Relaxed structures from a DFT study of an O vacancy near the interface of SiO2 on Si3N4

They can include metastable forms and reference structures, such as a clean host or a free molecule. Learned potentials proposed many of the starting structures, and made any amorphous part.

A periodic cell (H11N81O74Si97, charge -1, net moment 1 μB), relaxed in HSE06:
263
Lattice="11.3 0 0 0 11.3 0 0.0291 0.0511 25.4063" pbc="T T T"
O 6.29 10.155 0.133
N 1.777 6.46 0.318
N 10.675 7.802 0.342
Si 6.842 8.635 0.25
Si 3.192 9.719 0.303
O 10.484 10.558 0.323
Si 9.63 2.242 0.69
O 4.994 5.914 0.765
N 4.181 8.364 0.805
O 11.092 2.917 0.914
N 1.647 9.242 0.854
Si 1.166 2.003 1.054
Si 6.148 4.832 1.108
N 3.758 11.138 1.078
N 8.316 3.104 1.308
Si 3.481 3.838 1.318
Si 9.902 6.511 1.266
Si 5.492 10.919 1.276
N 6.262 1.046 1.603
O 2.568 2.538 1.666
N 5.098 3.532 1.715
N 9.256 0.862 1.814
N 6.605 7.957 1.825
N 11.154 5.473 1.935
Si 1.478 6.12 1.935
Si 10.612 11.114 1.878
Si 7.772 1.598 2.074
N 0.674 0.867 2.203
N 2.684 4.962 2.31
Si 5.015 8.417 2.374
N 7.119 5.287 2.455
Si 1.289 9.175 2.558
Si 5.513 2.161 2.712
Si 8.034 3.888 2.826
N 9.135 7.087 2.83
N 10.966 9.746 2.833
N 5.193 10.059 2.787
H 10.26 9.019 2.886
Si 3.739 11.019 2.873
Si 7.39 6.935 2.955
N 1.457 7.524 3.047
N 7.068 2.54 3.409
Si 10.968 4.604 3.418
H 3.611 6.894 3.48
N 2.368 10.171 3.486
N 4.302 1.265 3.606
N 0.869 3.414 3.71
N 9.492 3.831 3.741
N 4.402 7.485 3.687
Si 0.707 1.682 3.82
Si 2.37 4.235 3.829
H 9.741 1.891 4.138
N 10.469 1.266 4.443
Si 9.654 6.71 4.479
N 11.16 5.983 4.586
N 6.829 7.389 4.569
N 2.418 5.66 4.708
Si 1.343 6.907 4.703
N 1.969 1.131 4.873
N 3.429 3.521 4.963
Si 3.527 1.858 5.087
N 8.441 5.553 5.085
Si 1.897 10.706 5.086
H 7.446 2.447 5.215
Si 5.249 7.204 5.158
Si 9.046 4.029 5.464
N 0.336 10.407 5.661
Si 10.303 0.307 5.795
N 9.282 7.777 5.796
Si 3.314 4.984 5.941
Si 7.802 6.853 5.903
N 8.103 2.701 5.958
N 4.878 5.656 5.997
N 1.862 7.686 6.187
N 3.094 10.129 6.193
H 5.586 10.688 6.271
N 8.946 10.667 6.269
H 10.843 5.032 6.392
N 5.076 8.273 6.543
N 4.205 1.526 6.641
N 10.175 4.325 6.665
Si 3.363 8.518 6.781
Si 9.323 9.069 6.873
Si 4.335 11.113 6.895
N 10.752 0.833 7.333
N 2.289 5.157 7.344
Si 5.813 5.26 7.41
N 7.014 6.551 7.37
Si 0.373 10.625 7.376
Si 7.507 2.468 7.553
N 6.098 3.536 7.611
Si 1.837 6.778 7.722
N 7.72 9.142 7.722
Si 6.342 8.131 7.844
Si 8.026 10.88 7.756
N 6.833 0.842 7.875
N 10.781 9.258 7.925
Si 4.707 2.542 8.049
N 1.652 0.181 8.123
N 0.619 3.128 8.231
Si 10.284 3.762 8.243
N 3.178 7.672 8.296
Si 0.555 1.464 8.458
N 8.961 2.683 8.509
Si 1.98 4.042 8.607
N 4.277 10.791 8.6
N 4.927 5.537 8.824
N 3.311 3.097 8.85
N 0.589 6.937 8.912
Si 5.685 0.346 9.179
N 8.903 11.145 9.205
Si 0.269 8.597 9.288
Si 4.308 7.003 9.421
Si 2.653 10.937 9.39
N 5.624 8.135 9.45
Si 9.445 1.444 9.628
N 5.152 1.851 9.636
N 10.233 4.846 9.571
H 5.273 4.961 9.581
N 1.722 9.521 9.84
N 11.123 1.298 10.017
N 1.72 4.829 10.126
H 9.441 4.712 10.181
Si 0.255 5.733 10.177
N 6.46 10.634 10.274
Si 3.619 2.25 10.37
N 2.584 0.904 10.569
Si 8.037 11.173 10.675
Si 5.848 9.137 10.833
N 10.911 8.694 10.866
N 8.395 1.566 10.967
N 3.861 6.486 11.009
H 8.802 7.058 10.996
Si 2.928 5.003 11.319
Si 1.166 9.272 11.447
Si 0.734 1.074 11.502
N 3.676 3.462 11.669
Si 9.975 7.551 11.732
N 11.165 6.257 11.806
O 7.007 8.732 11.927
N 4.446 9.167 11.897
N 8.633 10.763 12.249
Si 3.738 7.633 12.291
N 0.933 10.727 12.256
N 2.024 8.032 12.385
Si 8.973 1.185 12.521
N 10.597 1.613 12.677
O 2.228 5.425 12.74
Si 1.146 6.626 12.9
O 5.568 4.703 12.967
Si 7.378 9.937 12.999
N 6.026 11.052 13.034
Si 4.452 3.521 13.251
N 9.589 8.164 13.289
Si 4.557 10.231 13.309
H 10.127 9.005 13.473
O 5.277 2.205 13.637
O 3.229 11.113 13.553
O 7.903 1.673 13.669
N 4.638 7.044 13.736
Si 1.647 10.787 13.782
Si 5.982 5.948 13.911
O 7.435 6.732 13.88
Si 6.408 1.134 13.966
Si 0.018 1.902 14.146
O 1.046 3.144 14.28
O 0.81 6.888 14.482
Si 8.391 7.932 14.488
O 0.884 0.607 14.631
O 3.504 3.754 14.597
N 7.532 9.423 14.645
O 1.441 9.455 14.668
N 4.817 9.534 14.898
Si 4.482 7.91 15.221
O 10.189 2.137 15.275
O 6.175 5.177 15.338
Si 2.167 3.312 15.434
Si 1.491 8.041 15.418
O 6.335 0.51 15.48
Si 6.252 10.172 15.632
O 3.007 7.635 15.789
O 9.1 7.74 15.931
O 2.391 1.9 16.264
O 5.578 7.408 16.337
O 1.505 4.384 16.521
Si 6.295 5.994 16.719
Si 10.237 1.971 16.857
O 10.457 5.788 16.887
O 0.815 8.24 16.872
Si 9.265 6.813 17.238
O 0.089 0.955 17.33
O 8.769 1.493 17.267
O 6.161 9.967 17.259
Si 1.694 0.896 17.378
Si 0.178 4.666 17.447
O 7.779 6.147 17.359
O 1.985 10.573 17.481
O 10.568 3.354 17.593
O 5.443 5.146 17.76
Si 1.242 9.242 18.083
O 4.685 2.792 18.378
Si 7.963 1.805 18.609
O 7.265 3.265 18.568
O 9.62 7.569 18.648
Si 5.852 10.767 18.639
O 2.28 1.554 18.746
Si 5.793 3.92 18.729
O 11.129 9.698 18.744
O 4.396 0.155 18.783
O 6.837 0.707 18.779
O 0.548 5.106 18.948
Si 3.841 1.637 19.137
O 2.132 8.381 19.171
Si 9.981 8.885 19.542
O 8.997 1.602 19.825
O 8.585 9.65 19.802
O 6.059 9.843 19.966
O 5.754 4.617 20.18
O 3.916 6.614 20.299
Si 0.753 4.989 20.538
Si 2.547 7.491 20.483
O 3.944 2.121 20.676
O 1.866 3.833 20.743
O 1.367 6.452 20.936
Si 7.392 9.869 20.894
Si 4.909 5.612 21.127
O 10.603 8.788 21.054
Si 8.945 1.057 21.341
O 10.686 4.581 21.371
Si 3.162 3.254 21.515
O 7.664 0.047 21.569
O 10.223 0.118 21.657
O 2.87 8.518 21.704
O 4.035 4.541 21.985
O 5.949 6.444 22.031
O 7.309 8.702 22.022
Si 10.816 9.996 22.145
O 8.958 2.47 22.164
O 1.091 10.297 22.394
Si 10.071 3.607 22.561
O 2.684 2.454 22.81
Si 6.903 7.396 22.927
O 11.299 2.678 23.03
Si 2.167 9.232 22.958
O 8.237 6.615 23.453
O 10.085 9.48 23.487
Si 1.434 2.925 23.684
O 1.471 4.606 23.731
O 9.462 4.437 23.83
O 1.265 8.148 23.763
O 3.676 6.546 23.995
O 3.201 9.835 24.061
N 6.104 7.8 24.388
Si 2.546 5.498 24.568
H 9.506 1.825 24.722
Si 8.55 5.527 24.661
O 1.536 1.866 24.905
O 7.091 4.922 25.138
Si 4.702 7.17 25.122
Si 9.933 9.251 25.071
O 3.36 4.233 25.172
Si 1.046 7.969 25.349
O 8.422 8.876 25.387

A periodic cell (H22N162O149Si194, charge +2), relaxed in HSE06:
527
Lattice="11.3 11.3 0 -11.3 11.3 0 0.0291 0.0511 25.4063" pbc="T T T"
O -4.994 10.146 0.142
Si -4.414 8.628 0.237
O 6.38 10.137 0.167
Si 6.901 8.609 0.273
Si -8.068 9.726 0.297
Si 3.251 9.719 0.312
O 10.517 10.548 0.35
O -0.784 10.591 0.312
N 1.797 17.705 0.319
O -2.273 5.909 0.366
N 1.826 6.479 0.366
N -0.559 7.873 0.437
N -0.559 19.118 0.54
Si -1.639 2.3 0.684
Si -1.633 13.57 0.697
O 5.097 5.928 0.772
N -7.11 8.356 0.802
N 4.253 8.368 0.833
O 5.01 17.208 0.782
N 1.714 9.26 0.882
O -0.181 14.266 0.936
N 1.686 20.546 0.872
O -0.185 2.98 0.956
Si 1.176 13.313 1.043
Si 1.183 2.053 1.06
N -7.516 11.137 1.094
N 3.82 11.133 1.087
Si 6.163 16.098 1.069
Si -5.099 16.134 1.161
N -2.979 3.126 1.292
Si 3.52 3.853 1.337
Si -5.778 10.914 1.288
Si 5.55 10.905 1.293
N -2.969 14.426 1.294
Si 3.537 15.085 1.283
Si -1.272 6.624 1.415
N -5.019 12.349 1.623
N 6.299 12.336 1.623
O 2.587 13.822 1.645
O -8.695 13.852 1.664
N 5.134 14.798 1.702
N -4.672 7.963 1.818
N -2.014 12.191 1.806
N 9.285 12.204 1.8
N -6.153 14.857 1.754
N 6.693 7.972 1.874
Si -0.661 11.126 1.869
Si 10.622 11.166 1.873
Si 1.542 17.279 1.904
N -0.076 5.52 2.016
Si 1.545 6.142 1.985
Si -3.505 12.912 2.066
Si 7.798 12.923 2.062
N -0.106 16.816 2.099
Si -0.693 18.482 2.149
N 0.702 0.898 2.202
N 0.692 12.183 2.199
N 2.742 4.969 2.346
N 2.771 16.217 2.31
N -4.178 5.291 2.426
Si -6.263 8.415 2.362
Si 5.082 8.422 2.408
N -4.026 16.647 2.411
Si 1.315 20.558 2.543
Si 1.329 9.197 2.577
Si -5.754 13.464 2.74
Si 5.548 13.452 2.726
Si -3.246 3.911 2.813
N -0.296 9.775 2.84
N -6.086 10.053 2.802
N 5.24 10.063 2.815
Si -3.202 15.198 2.823
N -0.353 21.038 2.792
Si -3.896 6.929 2.947
N -2.141 7.118 2.895
H -1.006 9.059 2.945
Si -7.527 11.021 2.89
Si 3.783 11.022 2.888
Si -3.811 18.285 3.032
N 1.116 18.83 2.985
N 1.498 7.55 3.091
N -2.059 18.53 3.168
N -4.194 13.864 3.405
N 7.101 13.854 3.408
H 3.751 18.037 3.405
Si -0.308 4.627 3.468
H 3.617 6.944 3.494
N -8.899 10.151 3.523
N 2.407 10.188 3.509
Si -0.312 15.895 3.531
N -6.976 12.571 3.634
N 4.323 12.578 3.628
N 0.887 3.422 3.74
N -1.793 3.847 3.749
N -6.946 7.506 3.669
N 4.446 7.478 3.701
N 0.891 14.705 3.728
Si 0.715 1.695 3.824
Si 0.718 12.969 3.822
N -1.799 15.141 3.801
Si 2.394 15.512 3.827
H -0.579 21.064 3.782
Si 2.392 4.241 3.855
H -1.554 1.878 4.094
H -1.56 13.168 4.103
N -0.841 1.235 4.408
N -0.829 12.559 4.431
Si -1.646 6.722 4.534
N -0.138 6.003 4.649
N -4.492 7.381 4.561
N 6.849 7.373 4.638
N 2.425 16.988 4.648
N 2.417 5.666 4.735
Si 1.346 6.92 4.737
N -0.139 17.24 4.756
Si -1.639 17.966 4.772
Si 1.302 18.184 4.754
N -9.33 12.43 4.884
N 1.972 12.434 4.891
N 3.438 3.523 4.998
N 3.42 14.83 4.994
N -2.876 5.558 5.091
Si -6.074 7.221 5.143
Si -9.405 10.716 5.113
Si 1.9 10.709 5.102
Si -7.768 13.162 5.113
Si 3.53 13.161 5.106
Si 5.248 7.201 5.192
H -3.914 13.728 5.237
H 7.435 13.753 5.202
N -2.885 16.818 5.221
Si -2.272 4.032 5.465
Si -2.287 15.27 5.511
N 0.306 21.703 5.644
N 0.329 10.406 5.665
N -2.051 7.778 5.838
Si -1.019 11.598 5.778
Si 10.253 11.62 5.79
Si -3.53 6.851 5.906
Si 3.286 16.308 5.934
Si 3.303 4.987 5.973
N 4.865 5.66 6.043
N -3.26 13.965 5.987
N 8.077 14.005 5.96
N 4.843 16.979 5.993
Si -3.548 18.123 6.02
N -2.043 19.012 6.043
N 1.856 7.693 6.22
N -8.242 10.138 6.244
N 3.072 10.135 6.24
N 1.84 18.994 6.188
N -2.386 10.676 6.271
N 8.911 10.663 6.29
H -0.481 5.043 6.395
H -5.762 10.663 6.413
H 5.55 10.667 6.423
H -0.369 16.137 6.376
N -6.251 8.282 6.534
N 5.055 8.276 6.57
N -1.148 4.334 6.673
N -7.129 12.827 6.685
N 4.176 12.83 6.675
N -1.101 15.503 6.664
Si -7.953 8.517 6.791
Si 3.346 8.519 6.813
Si -2.014 9.08 6.894
Si -7.025 11.126 6.978
Si 4.278 11.127 6.972
Si -2.031 20.387 6.989
N -0.566 0.861 7.299
N -0.569 12.144 7.309
N 2.237 16.467 7.328
N 2.273 5.163 7.375
N -4.32 6.554 7.374
Si 0.351 10.628 7.375
Si 5.772 16.575 7.411
Si 0.342 21.943 7.372
Si -5.539 16.561 7.478
N -4.343 17.851 7.472
Si -3.851 13.77 7.584
Si 7.463 13.798 7.55
N 6.055 14.851 7.625
N -3.619 9.154 7.725
Si -3.331 10.888 7.747
N -5.25 14.836 7.672
Si 1.804 18.089 7.737
Si 1.822 6.785 7.752
Si -4.984 8.133 7.843
N 7.658 9.178 7.777
Si 7.949 10.911 7.756
Si 6.293 8.146 7.89
N -0.547 9.274 7.943
N -4.525 12.155 7.924
N 6.776 12.185 7.91
N -0.543 20.604 7.971
N -9.681 11.505 8.133
N 1.628 11.496 8.134
Si -6.636 13.837 8.101
Si 4.675 13.85 8.076
N 0.575 3.16 8.27
Si -1.056 3.803 8.258
N 3.157 7.683 8.335
N 0.587 14.44 8.301
Si -1.051 15.061 8.277
N 3.148 18.982 8.304
Si 0.524 1.498 8.417
Si 0.528 12.777 8.417
N -2.379 2.717 8.505
N -2.389 13.998 8.527
Si 1.949 4.062 8.639
Si 1.952 15.365 8.617
N -7.1 10.837 8.697
N 4.207 10.845 8.695
N 4.877 16.844 8.822
N 4.862 5.527 8.883
N 0.574 6.945 8.942
N -8.05 14.374 8.881
N 3.266 14.399 8.86
N 0.566 18.258 8.931
N -2.435 11.146 9.184
N 8.86 11.177 9.182
Si -5.651 11.659 9.245
Si 5.648 11.677 9.238
Si 0.233 8.601 9.302
Si 0.245 19.912 9.313
N -5.698 8.144 9.447
Si -8.72 10.97 9.432
Si 2.584 10.966 9.432
Si 4.285 18.315 9.43
Si 4.276 7.012 9.466
N 5.587 8.15 9.487
N -1.087 4.858 9.604
Si -1.903 12.736 9.593
Si 9.395 12.768 9.591
N -1.084 16.152 9.592
H -6.071 16.27 9.645
H 5.243 16.277 9.577
N -6.222 13.146 9.714
N 5.084 13.168 9.695
N 1.686 9.545 9.863
N 1.693 20.845 9.866
N -0.224 1.261 9.966
N -0.224 12.539 9.967
H -1.944 16.168 10.119
N 1.712 16.152 10.139
H -1.926 4.818 10.163
N 1.704 4.831 10.167
Si 0.241 5.74 10.212
Si 0.24 17.043 10.199
N -4.842 10.633 10.293
N 6.453 10.655 10.296
Si -7.75 13.593 10.422
Si 3.553 13.605 10.4
Si -3.258 11.159 10.678
Si 8.038 11.187 10.678
N -8.909 12.293 10.659
N 2.399 12.301 10.651
Si -5.439 9.127 10.839
N -0.399 8.681 10.89
Si 5.851 9.149 10.858
N -0.394 19.985 10.895
H -2.505 7.04 11.037
N -2.873 12.855 10.982
N 8.429 12.884 10.982
N 3.858 17.797 11.02
H -2.502 18.348 11.03
N 3.849 6.494 11.053
Si 2.922 16.328 11.338
Si 0.639 0.855 11.372
Si 2.917 5.02 11.363
Si 0.644 12.15 11.37
Si 1.17 9.207 11.465
Si 1.176 20.512 11.47
N -7.636 14.774 11.711
N 3.667 14.785 11.689
N -0.137 6.253 11.843
Si -1.333 7.538 11.768
N -0.133 17.556 11.832
Si -1.33 18.841 11.767
O -4.259 8.73 11.914
O 7.043 8.75 11.918
N -6.834 9.168 11.902
N 4.459 9.178 11.925
N -2.597 10.737 12.226
N 8.702 10.761 12.224
Si -7.536 7.634 12.311
Si 3.755 7.641 12.332
N -10.353 10.677 12.273
N 0.958 10.675 12.271
N 2.029 8.013 12.403
N 2.039 19.314 12.396
Si -2.222 12.449 12.489
Si 9.079 12.472 12.491
N -0.516 1.592 12.591
N -0.521 12.88 12.585
O 2.219 5.411 12.787
O 2.227 16.719 12.764
Si 1.145 6.615 12.94
O -5.701 16.044 12.933
O 5.612 16.044 12.913
Si 1.15 17.918 12.93
Si -3.866 9.923 12.995
Si 7.436 9.942 12.995
N -5.21 11.053 13.023
N 6.086 11.063 13.03
Si 4.536 14.841 13.229
N -1.692 8.166 13.318
Si -6.688 10.238 13.304
Si 4.607 10.25 13.322
Si -6.767 14.832 13.252
N -1.691 19.466 13.317
H -1.123 8.981 13.519
O -8.033 11.124 13.503
O 3.263 11.136 13.526
H -1.123 20.281 13.518
O -5.878 13.54 13.576
O 5.413 13.545 13.563
N -6.643 7.048 13.74
O -3.252 12.917 13.676
O 8.042 12.94 13.67
N 4.652 7.058 13.76
Si -9.591 10.748 13.793
Si 1.703 10.75 13.799
Si -5.287 5.96 13.903
O -3.841 6.748 13.892
Si -4.789 12.435 13.948
Si 6.508 12.451 13.946
Si -5.295 17.267 13.913
O -3.85 18.06 13.891
Si 0.117 1.882 14.131
Si 0.118 13.183 14.116
O 1.213 14.36 14.139
O 1.185 3.081 14.195
O 0.837 6.887 14.519
Si -2.887 7.939 14.519
O 0.836 18.191 14.508
Si -2.892 19.248 14.515
O 3.603 3.726 14.608
N -3.737 9.434 14.644
N 7.573 9.45 14.64
O -10.369 11.869 14.616
O 0.905 11.86 14.623
O 3.608 15.042 14.587
O 1.526 9.427 14.674
O 1.526 20.73 14.674
N -6.457 9.541 14.884
N 4.851 9.552 14.9
O -1.046 2.152 15.196
Si -6.781 7.912 15.232
O -1.026 13.513 15.185
O -5.109 5.157 15.311
Si 4.519 7.924 15.25
O -5.103 16.467 15.32
Si 2.249 3.287 15.413
Si 2.251 14.591 15.374
Si 1.534 8.026 15.457
O -4.914 11.823 15.461
O 6.39 11.841 15.459
Si 1.537 19.326 15.453
Si -5.021 10.185 15.617
Si 6.293 10.201 15.613
O 3.051 7.636 15.838
O 3.052 18.922 15.822
O -2.175 7.769 15.955
O -2.193 19.077 15.959
O -8.868 13.174 16.244
O 2.421 13.189 16.223
O -5.661 7.398 16.313
O 5.635 7.403 16.334
O 1.539 4.363 16.449
O 1.518 15.674 16.386
Si -4.958 5.972 16.695
Si -4.961 17.276 16.706
Si -1.047 1.984 16.795
O -0.785 5.795 16.819
Si -1.053 13.328 16.781
O -0.784 17.128 16.833
O 0.819 8.255 16.877
O 0.832 19.553 16.882
O -2.549 12.892 17.131
Si -1.99 6.788 17.221
O -5.156 9.957 17.229
O 6.186 9.971 17.224
O 8.771 12.833 17.177
Si -2.001 18.107 17.231
O 0.101 0.965 17.272
O -3.464 6.098 17.31
O 0.085 12.303 17.266
O -3.468 17.402 17.329
Si 0.219 4.663 17.383
Si -9.595 12.202 17.374
Si 1.691 12.221 17.355
Si 0.228 15.984 17.352
O -0.713 3.366 17.521
O -9.319 10.582 17.499
O 1.953 10.599 17.475
O -0.719 14.702 17.526
O 5.498 16.439 17.749
O -5.804 16.427 17.751
Si 1.203 9.279 18.084
Si 1.234 20.557 18.102
O -6.591 14.106 18.402
O 4.711 14.105 18.357
Si -3.315 13.081 18.526
O -1.63 7.502 18.648
Si -5.46 10.768 18.6
Si 5.844 10.786 18.581
Si 7.999 13.085 18.558
O -4.001 14.545 18.643
O 7.307 14.549 18.599
O -0.224 9.713 18.721
O 4.39 11.476 18.7
O -4.444 11.988 18.682
O 6.855 12.004 18.721
O -9.019 12.884 18.731
O 2.282 12.894 18.71
Si -5.471 15.22 18.749
Si 5.833 15.214 18.727
O -1.658 18.829 18.659
O -6.904 11.474 18.764
O 0.684 16.398 18.835
O -0.184 20.991 18.766
O 0.602 5.088 18.882
Si -7.458 12.951 19.134
Si 3.85 12.952 19.094
O 2.073 8.437 19.193
O 2.121 19.702 19.19
Si -1.317 8.834 19.53
Si -1.329 20.155 19.547
O -2.221 12.749 19.666
O 9.074 12.789 19.726
O -2.734 9.559 19.775
O 8.564 9.612 19.777
O -5.263 9.834 19.918
O 6.021 9.854 19.904
O 3.796 6.565 20.144
O 5.76 15.915 20.175
O -5.535 15.967 20.184
O 3.865 17.867 20.221
Si 0.811 16.259 20.425
Si 0.731 4.975 20.48
Si 2.478 7.484 20.45
Si 2.529 18.769 20.464
O 3.963 13.392 20.646
O 1.829 3.814 20.734
O -7.374 13.416 20.68
O 1.887 15.093 20.701
Si -3.933 9.825 20.84
Si 7.352 9.904 20.818
O 1.299 6.447 20.907
O 1.34 17.725 20.899
Si 4.792 5.639 21.029
O -0.68 8.731 21.036
Si 4.865 16.903 21.079
O -0.741 20.031 21.072
Si -2.312 12.235 21.189
O -0.596 15.805 21.185
O -0.65 4.554 21.274
Si 8.962 12.3 21.261
Si 3.129 3.25 21.501
O -3.626 11.31 21.478
O 7.631 11.369 21.484
Si 3.181 14.521 21.485
O -1.041 11.337 21.6
O 2.886 8.431 21.716
O 10.184 11.333 21.698
O 2.866 19.741 21.729
O 3.987 4.562 21.937
O -2.33 2.418 22.045
O -5.486 6.512 21.992
O 5.685 6.613 21.955
O -4.037 8.708 22.005
O 7.225 8.786 21.999
O -2.305 13.677 21.965
O 4.016 15.828 21.96
Si -0.444 9.929 22.125
Si -0.493 21.222 22.169
Si -1.175 14.779 22.306
Si -1.247 3.564 22.447
O 1.132 10.241 22.375
O 1.085 21.531 22.387
Si 6.699 7.504 22.808
O 2.698 13.731 22.788
O -8.617 13.781 22.825
Si -4.473 7.398 22.87
O 0.002 2.7 22.984
Si 2.205 9.184 22.963
O 0.023 13.96 22.957
O -3.301 17.77 23.045
Si 2.17 20.486 22.964
O -3.183 6.503 23.281
O -1.155 9.443 23.49
O -1.966 15.618 23.526
Si 1.448 14.21 23.649
O -1.138 20.666 23.55
Si 1.416 2.948 23.676
O -1.944 4.342 23.691
O 1.481 15.888 23.719
O 1.474 4.621 23.782
O 1.295 8.129 23.799
O 1.27 19.413 23.809
Si -3.198 16.482 23.928
O 3.704 6.551 24.031
O 3.695 17.841 24.002
O -8.1 9.817 24.06
O 3.251 9.79 24.065
Si -2.94 5.376 24.431
N -5.171 7.788 24.391
N 6.148 7.777 24.396
Si 2.582 16.768 24.536
Si 2.561 5.509 24.601
H -1.718 1.863 24.72
H -1.742 13.186 24.715
O 1.508 1.897 24.908
O 1.504 13.17 24.886
O -4.353 4.776 25.007
Si -6.57 7.158 25.128
Si 4.73 7.175 25.145
Si -1.322 9.265 25.08
O 3.391 15.504 25.148
O -4.218 16.139 25.053
Si -1.32 20.52 25.14
O 3.417 4.265 25.197
Si 1.096 7.99 25.39
O 8.477 8.763 25.358
O -2.842 8.9 25.368
Si 1.095 19.242 25.391
